Relaxed point defects in NiRh4Ga3 (Pmmm)

Each is one defect in a periodic cell, named by the atoms that it adds and removes. Nearby atoms may have rearranged, and its site needn't be the most stable one. Unless it was free, the lattice is the bulk crystal's, which may come from another functional.

One Ga vacancy (Ga23Ni8Rh32, net moment 13.3 μB), relaxed in r2SCAN:
63
Lattice="5.9819 8.4037 0 5.9819 -8.4037 0 -5.9819 0 -8.4285" pbc="T T T"
Rh -1.483 -6.299 -8.415
Rh 1.483 -6.299 -8.415
Ni 5.982 0 -8.422
Rh -1.483 6.299 -8.415
Rh 1.483 6.299 -8.415
Ga -2.986 -2.102 -6.391
Ga 0 -2.1 -6.393
Ga 2.986 -2.102 -6.391
Ga -2.986 2.102 -6.391
Ga 0 2.1 -6.393
Ga 2.986 2.102 -6.391
Rh 1.489 -4.203 -6.311
Rh 4.493 -4.2 -6.311
Ga 5.982 -2.033 -6.312
Rh -4.468 0 -6.326
Rh -1.493 0 -6.297
Rh 1.493 0 -6.297
Rh 4.468 0 -6.326
Ga 5.982 2.033 -6.312
Rh 1.489 4.203 -6.311
Rh 4.493 4.2 -6.311
Rh 1.515 -6.284 -4.214
Ga 2.991 -4.202 -4.214
Ga 5.982 -4.196 -4.214
Rh -1.491 -2.096 -4.214
Rh 1.491 -2.096 -4.214
Rh 4.467 -2.12 -4.214
Ga 0 0 -4.214
Ga 3.077 0 -4.214
Ga 8.887 0 -4.214
Rh -1.491 2.096 -4.214
Rh 1.491 2.096 -4.214
Rh 4.467 2.12 -4.214
Ga 2.991 4.202 -4.214
Ga 5.982 4.196 -4.214
Rh 1.515 6.284 -4.214
Rh 1.489 -4.203 -2.118
Rh 4.493 -4.2 -2.118
Ga 5.982 -2.033 -2.117
Rh -1.493 0 -2.131
Rh 1.493 0 -2.131
Rh 4.468 0 -2.103
Rh 7.496 0 -2.103
Ga 5.982 2.033 -2.117
Rh 1.489 4.203 -2.118
Rh 4.493 4.2 -2.118
Ga 5.982 -6.304 -2.036
Ga 2.986 -2.102 -2.037
Ga 8.978 -2.102 -2.037
Ga 2.986 2.102 -2.037
Ga 8.978 2.102 -2.037
Ga 5.982 6.304 -2.036
Ni 2.991 -4.202 0
Ni 5.982 -4.202 0
Rh 4.499 -2.105 -0.014
Rh 7.465 -2.105 -0.014
Ni 2.991 0 0
Ni 5.982 0 -0.006
Ni 8.973 0 0
Rh 4.499 2.105 -0.014
Rh 7.465 2.105 -0.014
Ni 2.991 4.202 0
Ni 5.982 4.202 0
